Relaxed structures from a DFT study of these cases:
- atomic N on the Al(111) surface; 2.0 N atoms/nm²
- subsurface interstitial N under the Al(111) surface; 2.0 N atoms/nm²
- inward diffusion of N at the Al(111) surface; 2.0 N atoms/nm²
- outward diffusion of N at the Al(111) surface; 2.0 N atoms/nm²
- the transition state for diffusion of N into the Al(111) surface; 2.0 N atoms/nm²

They can include metastable forms, forms that only their symmetry keeps from distorting, and reference structures, such as a clean host or a free molecule. Many lattices were held, and may come from another functional. Learned potentials proposed many of the starting structures, and made any amorphous part.

A slab (42 Al and 1 N atoms), relaxed in rev-vdW-DF2 with the first 14 atoms held:
43
Lattice="7.553 0 0 -3.7765 6.5411 0 0 0 25.2" pbc="T T F"
Al 4.316 0.623 5.5
Al -0.54 1.557 5.5
Al 2.158 2.492 5.5
Al 4.856 3.426 5.5
Al 0 4.361 5.5
Al 2.697 5.295 5.5
Al -2.158 6.23 5.5
Al 5.935 0.311 7.831
Al 1.079 1.246 7.831
Al 3.776 2.18 7.831
Al -1.079 3.115 7.831
Al 1.618 4.049 7.831
Al 4.316 4.984 7.831
Al -0.54 5.918 7.831
Al 2.696 0.939 10.141
Al 3.236 3.737 10.135
Al -1.623 4.668 10.14
Al 1.082 5.605 10.141
Al 5.388 1.871 10.158
Al 0.543 2.807 10.158
Al 3.776 6.534 10.156
Al 4.321 0.608 12.543
Al -0.544 1.554 12.507
Al 2.157 2.491 12.55
Al 4.854 3.424 12.55
Al -0.015 4.356 12.542
Al 2.696 5.29 12.55
Al -2.157 6.241 12.541
Al -0.543 5.914 14.832
Al 5.946 0.3 14.887
Al 1.066 1.256 14.887
Al 3.819 2.176 14.883
Al -1.097 3.096 14.888
Al 1.59 3.999 14.883
Al 4.288 5.02 14.883
Al 2.771 0.921 17.196
Al -1.663 4.739 17.196
Al 1.023 5.53 17.197
Al 3.229 3.73 17.299
Al 5.339 1.912 17.362
Al 0.599 2.812 17.362
Al 3.748 6.465 17.363
N -0.548 1.549 18.059

A slab (42 Al and 1 N atoms), relaxed in rev-vdW-DF2 with the first 14 atoms held:
43
Lattice="7.553 0 0 -3.7765 6.5411 0 0 0 25.2" pbc="T T F"
Al 4.316 0.623 5.5
Al -0.54 1.557 5.5
Al 2.158 2.492 5.5
Al 4.856 3.426 5.5
Al 0 4.361 5.5
Al 2.697 5.295 5.5
Al -2.158 6.23 5.5
Al 5.935 0.311 7.831
Al 1.079 1.246 7.831
Al 3.776 2.18 7.831
Al -1.079 3.115 7.831
Al 1.618 4.049 7.831
Al 4.316 4.984 7.831
Al -0.54 5.918 7.831
Al 0.005 0.011 10.131
Al 2.695 0.937 10.127
Al 5.402 1.87 10.127
Al 0.542 2.804 10.139
Al 3.227 3.734 10.134
Al -1.61 4.662 10.134
Al 1.079 5.601 10.128
Al 4.319 0.621 12.474
Al -0.546 1.565 12.504
Al 2.157 2.477 12.504
Al 4.849 3.432 12.487
Al 0.018 4.363 12.503
Al 2.715 5.299 12.487
Al -2.156 6.215 12.488
Al 5.947 0.319 14.824
Al 1.099 1.231 14.823
Al 3.771 2.176 14.826
Al -1.092 3.106 14.822
Al 1.63 4.062 14.821
Al -0.524 5.907 14.824
Al 4.323 4.981 14.976
N 4.323 4.978 16.997
Al 0.003 0.212 17.188
Al 3.062 3.618 17.19
Al -1.419 4.572 17.187
Al 2.761 0.974 17.259
Al 5.417 1.796 17.259
Al 0.546 2.801 17.29
Al 1.024 5.627 17.254

A slab (42 Al and 1 N atoms), relaxed in rev-vdW-DF2 with the first 14 atoms held:
43
Lattice="7.553 0 0 -3.7765 6.5411 0 0 0 25.2" pbc="T T F"
Al 4.316 0.623 5.5
Al -0.54 1.557 5.5
Al 2.158 2.492 5.5
Al 4.856 3.426 5.5
Al 0 4.361 5.5
Al 2.697 5.295 5.5
Al -2.158 6.23 5.5
Al 5.935 0.311 7.831
Al 1.079 1.246 7.831
Al 3.776 2.18 7.831
Al -1.079 3.115 7.831
Al 1.618 4.049 7.831
Al 4.316 4.984 7.831
Al -0.54 5.918 7.831
Al 7.528 0.006 10.126
Al 2.702 0.952 10.123
Al 5.385 1.876 10.131
Al 0.54 2.806 10.13
Al 3.24 3.759 10.123
Al -1.608 4.662 10.127
Al 1.067 5.603 10.141
Al -2.166 6.212 12.431
Al 4.291 0.616 12.522
Al -0.582 1.57 12.472
Al 2.189 2.517 12.484
Al 4.865 3.423 12.522
Al -0.014 4.349 12.538
Al 2.691 5.306 12.522
Al 0.979 1.461 14.698
Al 5.885 0.348 14.843
Al 3.817 2.238 14.849
Al 1.645 4.081 14.922
Al 4.338 5.041 14.875
Al -0.552 5.928 14.888
Al -1.105 3.181 15.004
N 1.542 0.008 15.799
Al 3.272 3.669 17.212
Al 1.089 5.517 17.246
Al 5.401 1.724 17.254
Al -3.685 6.44 17.343
Al 2.664 0.767 17.368
Al 0.596 2.723 17.431
Al -1.547 4.421 17.633

A slab (42 Al and 1 N atoms), relaxed in rev-vdW-DF2 with the first 14 atoms held:
43
Lattice="7.553 0 0 -3.7765 6.5411 0 0 0 25.2" pbc="T T F"
Al 4.316 0.623 5.5
Al -0.54 1.557 5.5
Al 2.158 2.492 5.5
Al 4.856 3.426 5.5
Al 0 4.361 5.5
Al 2.697 5.295 5.5
Al -2.158 6.23 5.5
Al 5.935 0.311 7.831
Al 1.079 1.246 7.831
Al 3.776 2.18 7.831
Al -1.079 3.115 7.831
Al 1.618 4.049 7.831
Al 4.316 4.984 7.831
Al -0.54 5.918 7.831
Al 2.685 0.938 10.101
Al 5.395 1.869 10.091
Al 0.517 2.774 10.113
Al 3.274 3.732 10.113
Al -1.61 4.681 10.1
Al 1.065 5.642 10.113
Al 3.778 6.53 10.1
Al 4.324 0.65 12.522
Al -0.569 1.556 12.52
Al 2.182 2.374 12.463
Al 4.87 3.405 12.521
Al -0.121 4.402 12.46
Al 2.789 5.38 12.461
Al -2.16 6.234 12.555
N 1.615 4.053 13.09
Al 5.958 0.338 14.905
Al 1.072 1.242 14.91
Al 3.774 2.155 14.905
Al -1.114 3.14 14.904
Al 4.325 4.998 14.909
Al -0.553 5.935 14.912
Al 1.615 4.059 14.976
Al 0.012 0.044 17.335
Al 2.715 0.918 17.342
Al 0.518 2.82 17.286
Al 3.237 3.734 17.286
Al -1.656 4.681 17.339
Al 1.088 5.632 17.29
Al 5.391 1.884 17.376

A slab (42 Al and 1 N atoms), relaxed in rev-vdW-DF2 with the first 14 atoms held:
43
Lattice="7.553 0 0 -3.7765 6.5411 0 0 0 25.2" pbc="T T F"
Al 4.316 0.623 5.5
Al -0.54 1.557 5.5
Al 2.158 2.492 5.5
Al 4.856 3.426 5.5
Al 0 4.361 5.5
Al 2.697 5.295 5.5
Al -2.158 6.23 5.5
Al 5.935 0.311 7.831
Al 1.079 1.246 7.831
Al 3.776 2.18 7.831
Al -1.079 3.115 7.831
Al 1.618 4.049 7.831
Al 4.316 4.984 7.831
Al -0.54 5.918 7.831
Al 2.687 0.929 10.13
Al 5.392 1.879 10.122
Al 0.555 2.788 10.086
Al 3.258 3.721 10.097
Al 1.09 5.62 10.085
Al -3.772 6.535 10.111
Al -1.622 4.677 10.188
Al 0.12 4.33 12.376
Al 4.249 0.575 12.532
Al -0.59 1.606 12.521
Al 2.18 2.472 12.484
Al 2.688 5.312 12.457
Al 4.853 3.468 12.588
Al -2.198 6.173 12.592
N -2.06 4.681 14.152
Al 1.477 4.018 14.823
Al 5.818 0.352 14.853
Al 0.941 1.277 14.906
Al 3.587 2.106 14.924
Al -1.195 3.095 14.949
Al -0.619 5.849 14.887
Al 3.947 5.02 15.19
Al 2.591 0.83 17.304
Al 5.278 1.872 17.299
Al 0.411 2.781 17.327
Al 0.947 5.552 17.276
Al 3.141 3.709 17.471
Al 3.699 6.517 17.475
Al -1.72 4.621 17.586

A slab (42 Al and 1 N atoms), relaxed in rev-vdW-DF2 with the first 14 atoms held:
43
Lattice="7.553 0 0 -3.7765 6.5411 0 0 0 25.2" pbc="T T F"
Al 4.316 0.623 5.5
Al -0.54 1.557 5.5
Al 2.158 2.492 5.5
Al 4.856 3.426 5.5
Al 0 4.361 5.5
Al 2.697 5.295 5.5
Al -2.158 6.23 5.5
Al 5.935 0.311 7.831
Al 1.079 1.246 7.831
Al 3.776 2.18 7.831
Al -1.079 3.115 7.831
Al 1.618 4.049 7.831
Al 4.316 4.984 7.831
Al -0.54 5.918 7.831
Al 7.541 0.011 10.106
Al 2.692 0.918 10.107
Al 5.391 1.866 10.115
Al 0.555 2.808 10.107
Al 3.234 3.741 10.114
Al -1.616 4.671 10.113
Al 1.077 5.607 10.124
Al 4.857 3.428 12.416
Al 4.301 0.603 12.523
Al -0.534 1.555 12.494
Al 2.153 2.49 12.494
Al 0.024 4.36 12.525
Al 2.689 5.316 12.522
Al -2.159 6.237 12.494
N 4.864 3.429 14.298
Al 5.935 0.294 14.932
Al 1.086 1.25 14.91
Al 1.614 4.068 14.933
Al -0.511 5.924 14.933
Al 3.707 2.113 14.97
Al -0.972 3.086 14.974
Al 4.304 5.089 14.969
Al 2.744 0.963 17.382
Al 5.425 1.879 17.407
Al 0.519 2.819 17.382
Al 3.248 3.727 17.405
Al -1.614 4.684 17.408
Al 1.092 5.611 17.381
Al -3.754 6.502 17.38

A slab (42 Al and 1 N atoms), relaxed in rev-vdW-DF2 with the first 14 atoms held:
43
Lattice="7.553 0 0 -3.7765 6.5411 0 0 0 25.2" pbc="T T F"
Al 4.316 0.623 5.5
Al -0.54 1.557 5.5
Al 2.158 2.492 5.5
Al 4.856 3.426 5.5
Al 0 4.361 5.5
Al 2.697 5.295 5.5
Al -2.158 6.23 5.5
Al 5.935 0.311 7.831
Al 1.079 1.246 7.831
Al 3.776 2.18 7.831
Al -1.079 3.115 7.831
Al 1.618 4.049 7.831
Al 4.316 4.984 7.831
Al -0.54 5.918 7.831
Al 2.699 0.944 10.131
Al 5.395 1.878 10.125
Al 0.549 2.798 10.127
Al 3.238 3.736 10.134
Al -1.629 4.665 10.134
Al 1.087 5.599 10.132
Al 3.768 6.534 10.122
Al 4.316 0.603 12.48
Al -0.542 1.553 12.478
Al 2.144 2.506 12.489
Al 4.847 3.402 12.488
Al -0.014 4.364 12.483
Al 2.719 5.294 12.489
Al -2.148 6.236 12.481
Al 5.941 0.281 14.831
Al 1.093 1.264 14.828
Al 3.768 2.166 14.834
Al -1.112 3.116 14.83
Al 1.607 4.056 14.834
Al 4.326 4.982 14.833
Al -0.542 5.915 14.961
N -0.543 5.914 16.971
Al 4.489 0.737 17.216
Al 0.001 4.142 17.215
Al -2.352 6.319 17.213
Al -0.544 1.549 17.308
Al 2.139 2.555 17.297
Al 4.795 3.378 17.299
Al 2.757 5.266 17.294

A slab (42 Al and 1 N atoms), relaxed in rev-vdW-DF2 with the first 14 atoms held:
43
Lattice="7.553 0 0 -3.7765 6.5411 0 0 0 25.2" pbc="T T F"
Al 4.316 0.623 5.5
Al -0.54 1.557 5.5
Al 2.158 2.492 5.5
Al 4.856 3.426 5.5
Al 0 4.361 5.5
Al 2.697 5.295 5.5
Al -2.158 6.23 5.5
Al 5.935 0.311 7.831
Al 1.079 1.246 7.831
Al 3.776 2.18 7.831
Al -1.079 3.115 7.831
Al 1.618 4.049 7.831
Al 4.316 4.984 7.831
Al -0.54 5.918 7.831
Al 2.71 0.945 10.143
Al 5.388 1.874 10.122
Al 0.54 2.804 10.145
Al -1.61 4.665 10.136
Al 1.078 5.601 10.13
Al -3.777 6.54 10.126
Al 3.243 3.747 10.156
Al 4.311 0.604 12.521
Al -0.586 1.551 12.463
Al 2.147 2.471 12.526
Al 4.853 3.422 12.539
Al -0.012 4.365 12.507
Al 2.689 5.294 12.504
Al -2.156 6.201 12.459
Al 1.018 1.204 14.718
Al 1.642 4.074 14.844
Al 4.398 5.05 14.811
Al 5.919 0.299 14.918
Al 3.792 2.235 14.873
Al -1.021 3.134 14.913
Al -0.515 6.005 14.899
N 2.552 2.991 16.244
Al 0.113 0.183 17.177
Al -1.51 4.753 17.209
Al 2.769 1.09 17.256
Al 5.528 1.978 17.341
Al 0.706 2.944 17.296
Al 1.142 5.779 17.387
Al 3.422 4.01 17.662

A slab (42 Al and 1 N atoms), relaxed in rev-vdW-DF2 with the first 14 atoms held:
43
Lattice="7.553 0 0 -3.7765 6.5411 0 0 0 25.2" pbc="T T F"
Al 4.316 0.623 5.5
Al -0.54 1.557 5.5
Al 2.158 2.492 5.5
Al 4.856 3.426 5.5
Al 0 4.361 5.5
Al 2.697 5.295 5.5
Al -2.158 6.23 5.5
Al 5.935 0.311 7.831
Al 1.079 1.246 7.831
Al 3.776 2.18 7.831
Al -1.079 3.115 7.831
Al 1.618 4.049 7.831
Al 4.316 4.984 7.831
Al -0.54 5.918 7.831
Al -0.003 0.003 10.126
Al 2.704 0.933 10.129
Al 5.397 1.869 10.13
Al 0.534 2.799 10.131
Al 3.244 3.733 10.133
Al -1.624 4.667 10.126
Al 1.078 5.615 10.132
Al 4.3 0.638 12.492
Al -0.552 1.537 12.489
Al 2.142 2.497 12.488
Al 4.874 3.426 12.491
Al 0.008 4.366 12.485
Al 2.696 5.281 12.483
Al -2.161 6.232 12.482
Al 5.926 0.293 14.839
Al 1.045 1.247 14.834
Al 3.764 2.188 14.838
Al -1.073 3.111 14.835
Al 4.32 4.959 14.833
Al -0.524 5.936 14.835
Al 1.617 4.042 14.972
N 1.611 4.037 16.984
Al 2.16 2.264 17.219
Al -0.203 4.431 17.216
Al 2.864 5.4 17.224
Al 4.296 0.674 17.3
Al -0.606 1.5 17.308
Al 4.903 3.382 17.292
Al -2.167 6.209 17.341

A slab (42 Al and 1 N atoms), relaxed in rev-vdW-DF2 with the first 14 atoms held:
43
Lattice="7.553 0 0 -3.7765 6.5411 0 0 0 25.2" pbc="T T F"
Al 4.316 0.623 5.5
Al -0.54 1.557 5.5
Al 2.158 2.492 5.5
Al 4.856 3.426 5.5
Al 0 4.361 5.5
Al 2.697 5.295 5.5
Al -2.158 6.23 5.5
Al 5.935 0.311 7.831
Al 1.079 1.246 7.831
Al 3.776 2.18 7.831
Al -1.079 3.115 7.831
Al 1.618 4.049 7.831
Al 4.316 4.984 7.831
Al -0.54 5.918 7.831
Al 7.549 0.001 10.125
Al 2.708 0.934 10.135
Al 5.397 1.872 10.13
Al 0.54 2.8 10.13
Al 3.235 3.738 10.116
Al -1.624 4.68 10.135
Al 1.072 5.598 10.137
Al 4.309 0.633 12.503
Al -0.541 1.557 12.476
Al 2.139 2.466 12.512
Al 4.889 3.428 12.513
Al 0.008 4.36 12.506
Al 2.677 5.327 12.512
Al -2.166 6.225 12.502
Al 3.805 2.096 14.838
Al 1.531 4.063 14.84
Al 4.371 5.053 14.833
Al 5.939 0.339 14.888
Al 1.051 1.238 14.888
Al -1.06 3.096 14.889
Al -0.541 5.919 14.963
N 3.239 3.739 15.57
Al 0.006 0.022 17.331
Al 5.419 1.86 17.335
Al 0.529 2.793 17.336
Al 2.703 0.93 17.357
Al -1.609 4.673 17.354
Al 1.08 5.612 17.356
Al 3.243 3.74 17.484
